Relaxed structures from a DFT study of Os on Rh's site at the 1/2⟨110⟩ edge dislocation in Rh (Fm-3m)

They can include metastable forms and reference structures, such as a clean host or a free molecule. Learned potentials proposed many of the starting structures, and made any amorphous part.

The defect in the dipole's cell (OsRh743), relaxed in PBEsol with the first 500 atoms held:
744
Lattice="41.6992 0 0 0.0692 26.1953 2.3156 0 0 9.2623" pbc="T T T"
Rh 16.78 1.034 0.742
Rh 36.153 1.019 0.745
Rh 14 1.176 0.719
Rh 38.925 1.153 0.724
Rh 0.006 1.285 0.7
Rh 11.214 1.309 0.691
Rh 2.791 1.379 0.671
Rh 5.601 1.407 0.656
Rh 8.422 1.389 0.664
Rh 30.493 7.317 0.715
Rh 33.156 7.396 0.716
Rh 35.806 7.503 0.72
Rh 38.43 7.634 0.739
Rh 25.084 0.738 0.801
Rh 27.861 0.737 0.801
Rh 22.314 0.795 0.788
Rh 30.628 0.792 0.788
Rh 19.55 0.901 0.766
Rh 33.389 0.894 0.767
Rh 14.578 7.658 0.751
Rh 12.017 7.824 0.811
Rh 41.007 7.792 0.788
Rh 1.848 7.905 0.868
Rh 4.384 7.889 0.949
Rh 9.481 7.899 0.9
Rh 6.939 7.875 0.963
Rh 7.033 3.547 1.344
Rh 12.718 3.399 1.441
Rh 1.308 3.503 1.411
Rh 9.903 3.521 1.391
Rh 4.162 3.551 1.354
Rh 23.738 2.932 1.529
Rh 26.478 2.904 1.532
Rh 29.216 2.93 1.529
Rh 20.998 3.008 1.517
Rh 31.953 3.004 1.519
Rh 18.252 3.119 1.499
Rh 34.696 3.109 1.502
Rh 37.447 3.234 1.481
Rh 15.493 3.253 1.474
Rh 40.213 3.371 1.452
Rh 31.776 9.541 1.483
Rh 34.407 9.638 1.492
Rh 37.022 9.764 1.509
Rh 13.395 9.936 1.548
Rh 39.62 9.91 1.537
Rh 34.248 16.243 1.51
Rh 36.844 16.389 1.54
Rh 0.509 10.043 1.577
Rh 3.093 10.103 1.615
Rh 5.663 10.103 1.632
Rh 8.229 10.099 1.623
Rh 10.809 10.058 1.59
Rh 39.457 16.518 1.558
Rh 0.388 16.619 1.567
Rh 10.941 16.633 1.568
Rh 3.026 16.684 1.574
Rh 5.665 16.708 1.577
Rh 8.304 16.691 1.575
Rh 5.607 5.671 1.94
Rh 2.731 5.662 2.002
Rh 8.459 5.662 1.965
Rh 11.401 5.601 2.108
Rh 16.992 5.339 2.244
Rh 35.967 5.327 2.25
Rh 14.24 5.472 2.208
Rh 38.702 5.452 2.223
Rh 41.498 5.583 2.156
Rh 7.062 25.436 2.25
Rh 22.426 5.138 2.272
Rh 25.132 5.09 2.277
Rh 27.836 5.09 2.277
Rh 30.541 5.136 2.273
Rh 19.714 5.225 2.262
Rh 33.25 5.219 2.264
Rh 33.052 11.78 2.257
Rh 35.662 11.901 2.276
Rh 38.263 12.043 2.299
Rh 12.157 12.201 2.336
Rh 40.862 12.181 2.328
Rh 35.438 18.519 2.309
Rh 38.056 18.652 2.33
Rh 1.667 18.846 2.336
Rh 40.704 18.763 2.335
Rh 4.334 18.893 2.336
Rh 7.002 18.897 2.336
Rh 9.669 18.858 2.336
Rh 34.92 25 2.33
Rh 37.693 25.135 2.309
Rh 15.367 25.154 2.306
Rh 12.598 25.284 2.283
Rh 40.458 25.262 2.287
Rh 1.52 25.368 2.266
Rh 4.286 25.429 2.251
Rh 9.834 25.385 2.261
Rh 1.765 12.274 2.36
Rh 4.365 12.309 2.383
Rh 6.959 12.308 2.386
Rh 9.555 12.281 2.368
Rh 29.353 24.784 2.384
Rh 32.139 24.871 2.355
Rh 15.391 1.105 3.046
Rh 37.538 1.086 3.05
Rh 12.607 1.247 3.021
Rh 40.314 1.221 3.028
Rh 1.398 1.339 3
Rh 4.191 1.401 2.976
Rh 7.014 1.404 2.972
Rh 9.82 1.358 2.991
Rh 29.16 7.291 3.031
Rh 31.826 7.352 3.031
Rh 34.484 7.447 3.033
Rh 15.878 7.583 3.05
Rh 37.122 7.566 3.042
Rh 34.305 14.039 3.05
Rh 26.473 0.73 3.118
Rh 20.932 0.843 3.093
Rh 23.698 0.76 3.112
Rh 29.246 0.758 3.112
Rh 32.009 0.839 3.093
Rh 18.166 0.966 3.069
Rh 34.77 0.955 3.071
Rh 13.291 7.742 3.093
Rh 39.725 7.71 3.074
Rh 0.58 7.864 3.14
Rh 36.904 14.182 3.078
Rh 39.507 14.319 3.099
Rh 0.423 14.427 3.116
Rh 10.9 14.44 3.12
Rh 3.044 14.491 3.131
Rh 5.663 14.512 3.139
Rh 8.281 14.496 3.134
Rh 36.52 20.767 3.131
Rh 39.245 20.887 3.111
Rh 0.26 20.987 3.099
Rh 11.084 21.003 3.098
Rh 2.967 21.057 3.092
Rh 5.671 21.086 3.089
Rh 8.376 21.067 3.091
Rh 3.115 7.908 3.229
Rh 10.748 7.88 3.169
Rh 33.753 20.635 3.176
Rh 5.66 7.875 3.282
Rh 8.213 7.888 3.255
Rh 2.727 3.541 3.696
Rh 5.598 3.55 3.658
Rh 8.47 3.543 3.677
Rh 11.318 3.47 3.736
Rh 25.108 2.911 3.847
Rh 27.847 2.91 3.847
Rh 22.369 2.965 3.84
Rh 30.584 2.962 3.841
Rh 19.627 3.06 3.824
Rh 33.324 3.054 3.827
Rh 16.875 3.184 3.803
Rh 36.07 3.17 3.808
Rh 14.108 3.325 3.774
Rh 38.828 3.302 3.783
Rh 41.604 3.441 3.75
Rh 33.093 9.586 3.803
Rh 35.717 9.698 3.815
Rh 38.323 9.835 3.837
Rh 35.545 16.317 3.842
Rh 1.567 23.199 3.843
Rh 9.782 23.215 3.841
Rh 4.304 23.256 3.836
Rh 7.043 23.263 3.835
Rh 12.102 10.006 3.884
Rh 40.914 9.983 3.872
Rh 1.802 10.084 3.913
Rh 4.38 10.106 3.942
Rh 6.945 10.101 3.946
Rh 9.517 10.087 3.924
Rh 38.149 16.457 3.866
Rh 40.77 16.573 3.879
Rh 1.706 16.656 3.886
Rh 4.346 16.701 3.892
Rh 6.985 16.704 3.892
Rh 9.623 16.667 3.887
Rh 32.239 22.713 3.938
Rh 35.018 22.852 3.903
Rh 37.778 22.985 3.877
Rh 12.524 23.124 3.856
Rh 40.526 23.104 3.858
Rh 9.921 5.642 4.338
Rh 4.181 5.672 4.271
Rh 7.027 5.668 4.258
Rh 1.252 5.631 4.398
Rh 15.623 5.404 4.545
Rh 12.839 5.542 4.488
Rh 40.089 5.519 4.515
Rh 23.779 5.109 4.591
Rh 26.484 5.084 4.593
Rh 29.188 5.107 4.591
Rh 21.071 5.178 4.583
Rh 31.895 5.173 4.585
Rh 18.355 5.279 4.57
Rh 34.607 5.27 4.573
Rh 37.33 5.388 4.554
Rh 34.359 11.836 4.581
Rh 36.964 11.971 4.602
Rh 39.562 12.115 4.629
Rh 34.145 18.441 4.602
Rh 36.742 18.589 4.638
Rh 39.378 18.711 4.65
Rh 16.755 25.083 4.633
Rh 36.308 25.068 4.635
Rh 13.981 25.221 4.61
Rh 39.076 25.2 4.614
Rh 0.14 25.319 4.592
Rh 11.216 25.34 4.587
Rh 2.901 25.405 4.573
Rh 5.673 25.44 4.565
Rh 8.449 25.417 4.569
Rh 0.464 12.235 4.659
Rh 10.856 12.248 4.668
Rh 3.066 12.298 4.689
Rh 5.662 12.311 4.703
Rh 8.256 12.3 4.695
Rh 0.334 18.808 4.651
Rh 11.001 18.823 4.651
Rh 3 18.874 4.652
Rh 5.669 18.9 4.652
Rh 8.336 18.883 4.652
Rh 30.748 24.82 4.686
Rh 33.53 24.933 4.658
Rh 0.006 1.285 5.331
Rh 11.214 1.309 5.322
Rh 2.791 1.379 5.302
Rh 5.601 1.407 5.287
Rh 8.422 1.389 5.295
Rh 30.493 7.317 5.347
Rh 33.156 7.396 5.347
Rh 25.084 0.738 5.432
Rh 27.861 0.737 5.432
Rh 22.314 0.795 5.419
Rh 30.628 0.792 5.419
Rh 19.55 0.901 5.397
Rh 33.389 0.894 5.398
Rh 16.78 1.034 5.373
Rh 36.153 1.019 5.376
Rh 14 1.176 5.35
Rh 38.925 1.153 5.355
Rh 35.806 7.503 5.351
Rh 38.43 7.634 5.37
Rh 14.578 7.658 5.382
Rh 12.017 7.824 5.443
Rh 41.007 7.792 5.419
Rh 35.604 14.11 5.38
Rh 38.204 14.253 5.405
Rh 40.813 14.378 5.423
Rh 1.733 14.465 5.44
Rh 9.59 14.474 5.443
Rh 37.885 20.829 5.435
Rh 40.603 20.94 5.42
Rh 1.614 21.026 5.41
Rh 9.729 21.04 5.409
Rh 12.44 20.958 5.419
Rh 4.32 21.077 5.406
Rh 7.023 21.083 5.405
Rh 1.848 7.905 5.5
Rh 9.481 7.899 5.531
Rh 4.354 14.506 5.452
Rh 6.972 14.509 5.454
Rh 35.145 20.702 5.464
Rh 4.384 7.889 5.58
Rh 6.939 7.875 5.594
Rh 1.308 3.503 6.042
Rh 7.033 3.547 5.975
Rh 9.903 3.521 6.022
Rh 4.162 3.551 5.985
Rh 20.998 3.008 6.148
Rh 18.252 3.119 6.13
Rh 34.696 3.109 6.133
Rh 37.447 3.234 6.112
Rh 15.493 3.252 6.105
Rh 12.718 3.399 6.072
Rh 40.213 3.371 6.083
Rh 31.776 9.541 6.114
Rh 34.407 9.638 6.123
Rh 37.022 9.764 6.14
Rh 34.248 16.243 6.141
Rh 5.673 23.266 6.15
Rh 23.738 2.932 6.16
Rh 26.478 2.904 6.163
Rh 29.216 2.93 6.161
Rh 31.953 3.004 6.15
Rh 13.395 9.936 6.179
Rh 39.62 9.91 6.169
Rh 0.509 10.043 6.208
Rh 3.093 10.103 6.246
Rh 10.809 10.058 6.221
Rh 36.844 16.389 6.171
Rh 39.457 16.518 6.189
Rh 0.388 16.619 6.198
Rh 10.941 16.633 6.199
Rh 3.026 16.684 6.205
Rh 5.665 16.708 6.208
Rh 8.304 16.691 6.206
Rh 33.633 22.782 6.235
Rh 36.4 22.92 6.205
Rh 39.153 23.047 6.183
Rh 13.897 23.066 6.181
Rh 0.198 23.155 6.166
Rh 2.935 23.233 6.154
Rh 8.413 23.245 6.153
Rh 11.152 23.174 6.163
Rh 5.663 10.103 6.263
Rh 8.229 10.099 6.254
Rh 2.731 5.662 6.633
Rh 5.607 5.671 6.571
Rh 8.459 5.662 6.597
Rh 11.401 5.601 6.739
Rh 14.24 5.472 6.839
Rh 41.498 5.583 6.787
Rh 22.426 5.138 6.903
Rh 25.132 5.09 6.908
Rh 27.836 5.09 6.908
Rh 30.541 5.136 6.904
Rh 19.714 5.225 6.893
Rh 33.25 5.219 6.895
Rh 16.992 5.339 6.875
Rh 35.967 5.327 6.881
Rh 38.702 5.452 6.854
Rh 33.052 11.78 6.888
Rh 35.662 11.901 6.907
Rh 38.263 12.043 6.93
Rh 35.438 18.519 6.94
Rh 37.693 25.135 6.94
Rh 15.367 25.154 6.937
Rh 12.598 25.284 6.914
Rh 40.458 25.262 6.919
Rh 1.52 25.368 6.897
Rh 4.286 25.429 6.883
Rh 7.062 25.436 6.881
Rh 9.834 25.385 6.892
Rh 12.157 12.201 6.967
Rh 40.862 12.181 6.959
Rh 1.765 12.274 6.991
Rh 4.365 12.309 7.014
Rh 6.959 12.308 7.017
Rh 9.555 12.281 6.999
Rh 38.056 18.652 6.961
Rh 1.667 18.846 6.967
Rh 40.704 18.763 6.967
Rh 4.334 18.893 6.967
Rh 7.002 18.897 6.967
Rh 9.669 18.858 6.967
Rh 29.353 24.784 7.015
Rh 32.139 24.871 6.986
Rh 34.92 25 6.961
Rh 1.398 1.339 7.631
Rh 4.191 1.401 7.607
Rh 7.014 1.404 7.603
Rh 9.82 1.358 7.622
Rh 26.473 0.73 7.749
Rh 20.932 0.843 7.724
Rh 23.698 0.76 7.743
Rh 29.246 0.758 7.742
Rh 32.009 0.839 7.724
Rh 18.166 0.966 7.7
Rh 34.77 0.955 7.702
Rh 15.391 1.105 7.677
Rh 37.538 1.086 7.681
Rh 12.607 1.247 7.652
Rh 40.314 1.221 7.659
Rh 29.16 7.291 7.662
Rh 31.826 7.352 7.662
Rh 34.484 7.447 7.663
Rh 15.878 7.583 7.681
Rh 37.122 7.566 7.673
Rh 13.291 7.742 7.723
Rh 39.725 7.71 7.705
Rh 34.305 14.039 7.682
Rh 36.904 14.182 7.709
Rh 39.507 14.319 7.73
Rh 0.423 14.427 7.747
Rh 39.245 20.887 7.742
Rh 0.26 20.987 7.73
Rh 11.084 21.003 7.729
Rh 2.967 21.057 7.723
Rh 5.671 21.086 7.721
Rh 8.376 21.067 7.722
Rh 0.58 7.864 7.771
Rh 10.748 7.88 7.8
Rh 10.9 14.44 7.751
Rh 3.044 14.491 7.762
Rh 5.663 14.512 7.77
Rh 8.281 14.496 7.765
Rh 33.753 20.635 7.808
Rh 36.52 20.767 7.763
Rh 3.115 7.909 7.86
Rh 5.66 7.875 7.913
Rh 8.213 7.888 7.885
Rh 2.727 3.541 8.327
Rh 5.598 3.55 8.288
Rh 8.47 3.543 8.308
Rh 16.874 3.183 8.434
Rh 36.07 3.17 8.439
Rh 14.108 3.325 8.405
Rh 38.828 3.302 8.414
Rh 41.604 3.441 8.381
Rh 11.318 3.469 8.366
Rh 33.093 9.586 8.434
Rh 35.717 9.698 8.446
Rh 25.108 2.911 8.478
Rh 27.847 2.91 8.478
Rh 22.369 2.965 8.471
Rh 30.584 2.962 8.472
Rh 19.627 3.06 8.455
Rh 33.324 3.054 8.457
Rh 38.323 9.835 8.468
Rh 12.102 10.006 8.515
Rh 40.914 9.983 8.503
Rh 1.802 10.084 8.544
Rh 35.545 16.317 8.473
Rh 38.149 16.457 8.497
Rh 40.77 16.573 8.51
Rh 1.706 16.656 8.517
Rh 4.346 16.701 8.523
Rh 6.985 16.704 8.523
Rh 9.623 16.667 8.518
Rh 35.018 22.852 8.534
Rh 37.778 22.985 8.508
Rh 12.524 23.124 8.487
Rh 40.526 23.104 8.489
Rh 1.567 23.199 8.474
Rh 9.782 23.215 8.472
Rh 4.304 23.256 8.467
Rh 7.043 23.263 8.466
Rh 4.38 10.106 8.573
Rh 6.945 10.101 8.577
Rh 9.517 10.087 8.555
Rh 32.239 22.713 8.569
Rh 4.181 5.672 8.902
Rh 7.027 5.668 8.889
Rh 1.251 5.631 9.029
Rh 9.921 5.642 8.969
Rh 12.839 5.542 9.119
Rh 40.089 5.519 9.145
Rh 23.779 5.109 9.221
Rh 26.484 5.084 9.224
Rh 29.188 5.107 9.222
Rh 21.071 5.178 9.214
Rh 31.895 5.173 9.216
Rh 18.355 5.279 9.201
Rh 34.607 5.27 9.204
Rh 15.623 5.404 9.176
Rh 37.33 5.388 9.185
Rh 34.359 11.836 9.212
Rh 36.964 11.971 9.233
Rh 34.145 18.441 9.233
Rh 13.981 25.221 9.241
Rh 39.076 25.2 9.245
Rh 0.14 25.319 9.223
Rh 11.216 25.34 9.218
Rh 2.901 25.405 9.204
Rh 5.673 25.44 9.196
Rh 8.449 25.417 9.2
Rh 39.562 12.115 9.259
Rh 0.464 12.235 9.29
Rh 10.856 12.248 9.299
Rh 3.066 12.298 9.32
Rh 5.662 12.311 9.334
Rh 8.256 12.3 9.326
Rh 36.742 18.589 9.269
Rh 39.378 18.711 9.28
Rh 0.334 18.808 9.282
Rh 11.001 18.823 9.282
Rh 3 18.874 9.282
Rh 5.669 18.9 9.283
Rh 8.336 18.883 9.282
Rh 30.748 24.82 9.317
Rh 33.53 24.933 9.288
Rh 16.755 25.083 9.264
Rh 36.308 25.068 9.266
Rh 35.604 14.11 10.011
Rh 38.204 14.253 10.035
Rh 1.614 21.026 10.041
Rh 9.729 21.04 10.04
Rh 12.44 20.958 10.05
Rh 4.32 21.078 10.036
Rh 7.023 21.083 10.036
Rh 40.813 14.378 10.054
Rh 1.733 14.465 10.071
Rh 4.354 14.506 10.083
Rh 6.972 14.509 10.085
Rh 9.59 14.474 10.074
Rh 35.145 20.702 10.095
Rh 37.885 20.829 10.066
Rh 40.603 20.94 10.051
Rh 36.4 22.92 10.836
Rh 39.153 23.047 10.813
Rh 13.897 23.066 10.812
Rh 0.198 23.155 10.796
Rh 2.935 23.233 10.785
Rh 8.413 23.245 10.784
Rh 11.152 23.174 10.794
Rh 5.673 23.266 10.781
Rh 33.633 22.782 10.866
Rh 22.491 7.321 0.715
Rh 25.158 7.275 0.715
Rh 27.826 7.275 0.715
Rh 19.832 7.402 0.717
Rh 17.189 7.516 0.725
Rh 29.081 16.065 1.433
Rh 21.224 9.548 1.484
Rh 23.86 9.484 1.477
Rh 26.498 9.462 1.474
Rh 29.138 9.481 1.477
Rh 18.597 9.649 1.495
Rh 15.987 9.782 1.515
Rh 21.366 16.125 1.452
Rh 31.663 16.115 1.47
Rh 18.775 16.252 1.504
Rh 16.18 16.405 1.538
Rh 13.568 16.535 1.557
Rh 25.238 18.292 2.097
Rh 27.792 18.284 2.098
Rh 22.576 11.698 2.245
Rh 25.194 11.664 2.229
Rh 27.813 11.662 2.229
Rh 30.433 11.698 2.241
Rh 22.693 18.278 2.171
Rh 30.33 18.262 2.172
Rh 20.156 18.364 2.249
Rh 19.96 11.789 2.257
Rh 17.351 11.915 2.277
Rh 14.754 12.064 2.304
Rh 32.867 18.36 2.256
Rh 17.591 18.53 2.304
Rh 14.975 18.67 2.328
Rh 12.33 18.78 2.334
Rh 18.147 25.011 2.329
Rh 23.723 24.787 2.386
Rh 26.539 24.763 2.395
Rh 20.931 24.877 2.357
Rh 23.825 7.292 3.03
Rh 26.492 7.269 3.03
Rh 21.16 7.356 3.031
Rh 18.507 7.456 3.035
Rh 21.312 13.935 3.015
Rh 23.912 13.876 2.987
Rh 26.507 13.86 2.979
Rh 29.103 13.869 2.99
Rh 31.705 13.924 3.019
Rh 18.713 14.05 3.049
Rh 16.117 14.2 3.078
Rh 13.514 14.338 3.101
Rh 16.528 20.783 3.134
Rh 13.799 20.906 3.111
Rh 19.302 20.644 3.185
Rh 22.204 20.54 3.327
Rh 30.873 20.53 3.307
Rh 25.109 20.502 3.421
Rh 27.956 20.498 3.418
Rh 25.234 16.07 3.738
Rh 27.795 16.065 3.739
Rh 22.541 9.508 3.797
Rh 25.179 9.468 3.791
Rh 27.818 9.466 3.79
Rh 30.458 9.506 3.795
Rh 19.909 9.594 3.805
Rh 17.29 9.712 3.819
Rh 14.689 9.858 3.845
Rh 22.654 16.088 3.761
Rh 30.37 16.08 3.765
Rh 20.063 16.181 3.803
Rh 32.956 16.172 3.806
Rh 17.478 16.33 3.84
Rh 14.876 16.474 3.864
Rh 12.256 16.589 3.878
Rh 20.824 22.718 3.943
Rh 18.038 22.864 3.905
Rh 15.274 23.003 3.877
Rh 23.666 22.631 4.002
Rh 26.537 22.621 4.025
Rh 29.409 22.625 3.994
Rh 23.962 18.271 4.438
Rh 26.514 18.296 4.402
Rh 29.063 18.265 4.445
Rh 26.503 11.658 4.543
Rh 29.122 11.675 4.55
Rh 21.428 18.3 4.525
Rh 31.596 18.293 4.532
Rh 21.266 11.741 4.565
Rh 23.886 11.679 4.551
Rh 31.743 11.733 4.564
Rh 18.653 11.847 4.582
Rh 16.051 11.989 4.605
Rh 13.456 12.137 4.635
Rh 18.881 18.447 4.596
Rh 16.288 18.604 4.635
Rh 13.655 18.728 4.647
Rh 22.325 24.823 4.688
Rh 25.127 24.77 4.709
Rh 27.951 24.767 4.708
Rh 19.538 24.941 4.658
Rh 22.492 7.321 5.346
Rh 25.158 7.275 5.346
Rh 27.825 7.276 5.347
Rh 19.832 7.402 5.348
Rh 22.613 13.893 5.309
Rh 25.21 13.863 5.297
Rh 27.803 13.861 5.297
Rh 30.403 13.889 5.319
Rh 20.012 13.983 5.348
Rh 17.189 7.518 5.356
Rh 33.006 13.975 5.35
Rh 17.415 14.124 5.38
Rh 14.817 14.272 5.406
Rh 12.208 14.394 5.426
Rh 15.161 20.847 5.436
Rh 32.337 20.574 5.541
Rh 17.906 20.715 5.47
Rh 20.73 20.582 5.556
Rh 23.681 20.511 5.706
Rh 26.532 20.502 5.744
Rh 29.397 20.504 5.697
Rh 21.224 9.548 6.116
Rh 23.86 9.484 6.109
Rh 26.5 9.46 6.104
Rh 29.139 9.481 6.108
Rh 18.596 9.647 6.126
Rh 15.987 9.783 6.146
Rh 21.364 16.12 6.111
Rh 23.938 16.07 6.075
Rh 26.511 16.068 6.053
Rh 29.08 16.065 6.064
Rh 31.662 16.115 6.1
Rh 18.774 16.252 6.139
Rh 16.179 16.405 6.169
Rh 13.568 16.535 6.187
Rh 19.427 22.79 6.238
Rh 16.654 22.935 6.205
Rh 25.105 22.628 6.336
Rh 27.973 22.619 6.333
Rh 22.237 22.657 6.285
Rh 30.833 22.655 6.278
Rh 25.236 18.304 6.719
Rh 27.791 18.283 6.73
Rh 22.687 18.255 6.808
Rh 30.33 18.261 6.803
Rh 22.576 11.709 6.873
Rh 25.198 11.657 6.859
Rh 27.813 11.661 6.86
Rh 30.433 11.697 6.872
Rh 19.955 11.781 6.886
Rh 17.351 11.915 6.908
Rh 14.753 12.064 6.935
Rh 20.153 18.373 6.876
Rh 32.867 18.36 6.886
Rh 17.59 18.529 6.937
Rh 14.975 18.67 6.959
Rh 12.329 18.78 6.965
Rh 23.721 24.787 7.016
Rh 26.54 24.764 7.028
Rh 20.932 24.876 6.988
Rh 18.146 25.012 6.961
Rh 23.908 13.891 7.624
Rh 26.507 13.857 7.609
Rh 29.103 13.868 7.621
Rh 31.705 13.923 7.65
Rh 23.824 7.293 7.662
Rh 26.492 7.269 7.662
Rh 21.161 7.358 7.663
Rh 18.508 7.455 7.667
Rh 21.315 13.945 7.65
Rh 18.712 14.047 7.679
Rh 16.116 14.199 7.709
Rh 13.514 14.337 7.732
Rh 13.798 20.906 7.742
Rh 19.306 20.646 7.819
Rh 16.528 20.783 7.765
Rh 30.873 20.53 7.937
Rh 22.2 20.535 7.953
Rh 27.955 20.498 8.049
Rh 25.107 20.5 8.057
Rh 22.541 9.514 8.428
Rh 25.179 9.468 8.422
Rh 27.818 9.466 8.421
Rh 30.458 9.506 8.426
Rh 19.909 9.594 8.436
Os 22.658 16.098 8.393
Rh 25.223 16.067 8.368
Rh 27.802 16.064 8.37
Rh 30.373 16.079 8.396
Rh 20.077 16.176 8.431
Rh 32.954 16.172 8.436
Rh 17.29 9.712 8.45
Rh 14.689 9.858 8.477
Rh 17.473 16.332 8.471
Rh 14.875 16.474 8.496
Rh 12.258 16.589 8.509
Rh 18.039 22.863 8.536
Rh 15.274 23.003 8.507
Rh 23.663 22.628 8.63
Rh 29.408 22.625 8.625
Rh 20.827 22.718 8.574
Rh 26.535 22.62 8.657
Rh 26.517 18.295 9.032
Rh 21.426 18.289 9.149
Rh 23.973 18.26 9.077
Rh 29.065 18.266 9.076
Rh 21.268 11.746 9.195
Rh 23.885 11.682 9.18
Rh 26.503 11.658 9.173
Rh 29.123 11.674 9.181
Rh 31.743 11.733 9.195
Rh 18.654 11.848 9.212
Rh 16.052 11.988 9.236
Rh 31.598 18.294 9.164
Rh 18.88 18.449 9.229
Rh 13.456 12.137 9.266
Rh 16.287 18.605 9.266
Rh 13.655 18.729 9.279
Rh 22.325 24.824 9.32
Rh 25.126 24.768 9.34
Rh 27.951 24.766 9.339
Rh 19.538 24.941 9.289
Rh 22.614 13.916 9.935
Rh 25.216 13.857 9.933
Rh 27.805 13.861 9.927
Rh 30.404 13.889 9.95
Rh 20.007 13.98 9.984
Rh 33.006 13.974 9.982
Rh 17.414 14.125 10.01
Rh 14.817 14.271 10.037
Rh 12.208 14.394 10.057
Rh 17.908 20.715 10.1
Rh 15.16 20.847 10.067
Rh 20.733 20.59 10.197
Rh 32.336 20.574 10.173
Rh 23.666 20.507 10.336
Rh 29.398 20.505 10.328
Rh 26.532 20.5 10.375
Rh 23.94 16.077 10.678
Rh 26.513 16.067 10.68
Rh 16.654 22.935 10.836
Rh 22.237 22.664 10.918
Rh 30.833 22.655 10.91
Rh 19.427 22.791 10.869
Rh 25.098 22.621 10.966
Rh 27.973 22.619 10.964
